Relaxed crystal structures

Ba6La2Al4O15 (Cmc21), relaxed in r2SCAN:
{"group": "Cmc2_1", "cell": {"a": 11.63, "b": 20.446, "c": 7.027}, "sites": [["Ba", "4a", 0, 0.0015, 0], ["Ba", "4a", 0, 0.3355, 0.4851], ["Ba", "4a", 0, 0.1706, 0.184], ["Ba", "8b", 0.2612, 0.9152, 0.1727], ["Ba", "4a", 0, 0.4797, 0.8376], ["La", "8b", 0.7211, 0.7588, 0.8477], ["Al", "4a", 0, 0.3295, 0.0284], ["Al", "4a", 0, 0.1822, 0.681], ["Al", "8b", 0.267, 0.9057, 0.6777], ["O", "4a", 0, 0.2478, 0.8554], ["O", "8b", 0.3687, 0.8687, 0.8427], ["O", "4a", 0, 0.4058, 0.1625], ["O", "8b", 0.6211, 0.7911, 0.1669], ["O", "4a", 0, 0.1019, 0.768], ["O", "8b", 0.1469, 0.9425, 0.784], ["O", "8b", 0.1568, 0.4597, 0.5341], ["O", "8b", 0.1255, 0.2008, 0.551], ["O", "8b", 0.2724, 0.3355, 0.5458]]}

Ba6La2Al3IrO15 (Cmc21), relaxed in r2SCAN:
{"group": "Cmc2_1", "cell": {"a": 11.664, "b": 20.576, "c": 7.075}, "sites": [["Ba", "4a", 0, 0.0035, 0], ["Ba", "4a", 0, 0.3362, 0.4855], ["Ba", "4a", 0, 0.1708, 0.1998], ["Ba", "8b", 0.2581, 0.9165, 0.1804], ["Ba", "4a", 0, 0.4787, 0.8479], ["La", "8b", 0.7173, 0.7588, 0.8618], ["Ir", "4a", 0, 0.3298, 0.0201], ["Al", "4a", 0, 0.1794, 0.6816], ["Al", "8b", 0.2643, 0.9063, 0.6829], ["O", "4a", 0, 0.2368, 0.872], ["O", "8b", 0.3595, 0.8718, 0.8581], ["O", "4a", 0, 0.4103, 0.1794], ["O", "8b", 0.626, 0.7921, 0.1866], ["O", "4a", 0, 0.0982, 0.753], ["O", "8b", 0.1445, 0.9438, 0.7836], ["O", "8b", 0.1565, 0.4588, 0.5413], ["O", "8b", 0.1252, 0.2015, 0.5569], ["O", "8b", 0.2731, 0.3351, 0.5577]]}

Ba6Sc2Al3IrO15 (P-6m2), relaxed in r2SCAN:
{"group": "P-6m2", "cell": {"a": 5.764, "c": 29.516}, "sites": [["Ba", "1a", 0, 0, 0], ["Ba", "2h", "1/3", "2/3", 0.0674], ["Ba", "2i", "2/3", "1/3", 0.1689], ["Ba", "2h", "1/3", "2/3", 0.2625], ["Ba", "2g", 0, 0, 0.3341], ["Ba", "2i", "2/3", "1/3", 0.4057], ["Ba", "1d", "1/3", "2/3", 0.5], ["Ir", "2i", "2/3", "1/3", 0.0482], ["Al", "2g", 0, 0, 0.1101], ["Al", "2g", 0, 0, 0.2266], ["Al", "2g", 0, 0, 0.4417], ["Sc", "2i", "2/3", "1/3", 0.2918], ["Sc", "2h", "1/3", "2/3", 0.3766], ["O", "3j", 0.5164, 0.4836, 0], ["O", "6n", 0.8336, 0.1664, 0.0913], ["O", "2g", 0, 0, 0.1682], ["O", "6n", 0.8353, 0.1647, 0.2469], ["O", "6n", 0.5, 0.5, 0.3342], ["O", "6n", 0.1648, 0.8352, 0.4214], ["O", "1b", 0, 0, 0.5]]}

Ba6ScAl4IrO15 (Pc), relaxed in r2SCAN:
{"group": "Pc", "cell": {"a": 7.659, "b": 5.747, "c": 18.064, "beta": 87.66}, "sites": [["Ba", "2a", 0, 0.805, 0], ["Ba", "2a", 0.4973, 0.7647, 0.0014], ["Ba", "2a", 1.0031, 0.2542, 0.1688], ["Ba", "2a", 0.0048, 0.2535, 0.8274], ["Ba", "2a", 0.5233, 0.2482, 0.161], ["Ba", "2a", 0.4722, 0.2494, 0.8383], ["Ir", "2a", 0.254, 0.7504, 0.1599], ["Sc", "2a", 0.7503, 0.751, 0.8385], ["Al", "2a", 0.2746, 0.2586, 0.0216], ["Al", "2a", 0.7238, 0.2572, 0.9779], ["Al", "2a", 0.2515, 0.2475, 0.3021], ["Al", "2a", 0.7482, 0.2469, 0.6969], ["O", "2a", 0.4985, 0.2802, -0.0001], ["O", "2a", 0.1761, 0.1937, 0.9407], ["O", "2a", 0.8152, 0.1823, 0.0601], ["O", "2a", 0.2287, 0.5164, 0.0711], ["O", "2a", 0.7657, 0.5149, 0.9279], ["O", "2a", 0.2507, 0.0184, 0.0825], ["O", "2a", 0.744, 0.022, 0.9149], ["O", "2a", 0.2649, 0.4946, 0.2425], ["O", "2a", 0.737, 0.4935, 0.7563], ["O", "2a", 0.2696, -0.0063, 0.2457], ["O", "2a", 0.7361, -0.0046, 0.753], ["O", "2a", 0.5478, 0.7448, 0.148], ["O", "2a", 0.4423, 0.7423, 0.8538], ["O", "2a", 0.9695, 0.7506, 0.1592], ["O", "2a", 0.0323, 0.7521, 0.8376]]}

Ba3SnSi2O8 (P-3m1), relaxed in r2SCAN:
{"group": "P-3m1", "cell": {"a": 5.837, "c": 7.569}, "sites": [["Ba", "1a", 0, 0, 0], ["Ba", "2d", "1/3", "2/3", 0.325], ["Sn", "1b", 0, 0, 0.5], ["Si", "2d", "1/3", "2/3", 0.7907], ["O", "2d", "1/3", "2/3", 0.0029], ["O", "6i", 0.1819, 0.8181, 0.7096]]}

Ba3SnSi2O8 (C2), relaxed in r2SCAN:
{"group": "C2", "cell": {"a": 9.933, "b": 5.901, "c": 7.625, "beta": 91.14}, "sites": [["Ba", "2a", 0, 0, 0], ["Ba", "4c", 0.1765, 0.5154, 0.7156], ["Sn", "2b", 0, 0.0066, 0.5], ["Si", "4c", 0.1595, 0.5433, 0.224], ["O", "4c", 0.0588, 0.33, 0.2043], ["O", "4c", 0.0741, 0.7453, 0.3323], ["O", "4c", 0.2038, 0.669, 0.045], ["O", "4c", 0.2074, 0.9716, 0.6574]]}

Ba3AgIO7 (Cmcm), relaxed in r2SCAN:
{"group": "Cmcm", "cell": {"a": 6.088, "b": 21.587, "c": 5.999}, "sites": [["Ba", "4c", 0, 0.7489, 0.25], ["Ba", "4c", 0, 0.9328, 0.25], ["Ba", "4c", 0, 0.5661, 0.25], ["Ag", "4c", 0, 0.3524, 0.25], ["I", "4c", 0, 0.1555, 0.25], ["O", "4c", 0, 0.4538, 0.25], ["O", "4c", 0, 0.2433, 0.25], ["O", "4c", 0, 0.0647, 0.25], ["O", "16h", 0.217, 0.155, 0.0266]]}

Ba3AgTeO6F (P21/m), relaxed in r2SCAN:
{"group": "P2_1/m", "cell": {"a": 6.12, "b": 5.906, "c": 11.472, "beta": 105.62}, "sites": [["Ba", "2e", 0.7525, 0.25, 0.5062], ["Ba", "2e", 0.921, 0.25, 0.8674], ["Ba", "2e", 0.5606, 0.25, 0.1489], ["Ag", "2e", 0.3387, 0.25, 0.679], ["Te", "2e", 0.1418, 0.25, 0.299], ["F", "2e", 0.5113, 0.25, 0.9198], ["O", "2e", 0.182, 0.25, 0.4705], ["O", "2e", 0.0917, 0.25, 0.1195], ["O", "4f", 0.3721, 0.0194, 0.3131], ["O", "4f", 0.914, 0.0172, 0.2801]]}

Ba3AgWO6F (P21), relaxed in r2SCAN:
{"group": "P2_1", "cell": {"a": 6.12, "b": 5.887, "c": 11.447, "beta": 105.95}, "sites": [["Ba", "2a", 0.7454, 0.2443, 0.5069], ["Ba", "2a", 0.9202, 0.25, 0.869], ["Ba", "2a", 0.5552, 0.2373, 0.1505], ["Ag", "2a", 0.3357, 0.2391, 0.677], ["W", "2a", 0.1385, 0.2491, 0.3007], ["F", "2a", 0.5192, 0.2822, 0.9236], ["O", "2a", 0.1647, 0.2706, 0.4686], ["O", "2a", 0.102, 0.2357, 0.1207], ["O", "2a", 0.3782, 0.0252, 0.3249], ["O", "2a", 0.3686, 0.4816, 0.3124], ["O", "2a", 0.9189, 0.0136, 0.281], ["O", "2a", 0.9086, 0.4779, 0.2676]]}

Ba3AgTeO6Cl (P21/m), relaxed in r2SCAN:
{"group": "P2_1/m", "cell": {"a": 6.042, "b": 5.986, "c": 12.755, "beta": 104.13}, "sites": [["Ba", "2e", 0.7484, 0.25, 0.5001], ["Ba", "2e", 0.9143, 0.25, 0.8209], ["Ba", "2e", 0.572, 0.25, 0.179], ["Ag", "2e", 0.3365, 0.25, 0.6631], ["Te", "2e", 0.1505, 0.25, 0.3213], ["Cl", "2e", 0.4671, 0.25, 0.9185], ["O", "2e", 0.1925, 0.25, 0.4749], ["O", "2e", 0.1062, 0.25, 0.1651], ["O", "4f", 0.3818, 0.0195, 0.3322], ["O", "4f", 0.9183, 0.0209, 0.3078]]}

Ba5Ag2(TeO6)(PO4)2 (R-3m), relaxed in r2SCAN:
{"group": "R-3m", "cell": {"a": 5.861, "c": 37.129}, "sites": [["Te", "3a", 0, 0, 0], ["Ba", "3b", 0, 0, 0.5], ["Ba", "6c", 0, 0, 0.095], ["Ba", "6c", 0, 0, 0.6947], ["Ag", "6c", 0, 0, 0.4029], ["P", "6c", 0, 0, 0.7934], ["O", "6c", 0, 0, 0.8345], ["O", "18h", 0.1545, 0.8455, 0.0302], ["O", "18h", 0.5235, 0.4765, 0.1119]]}
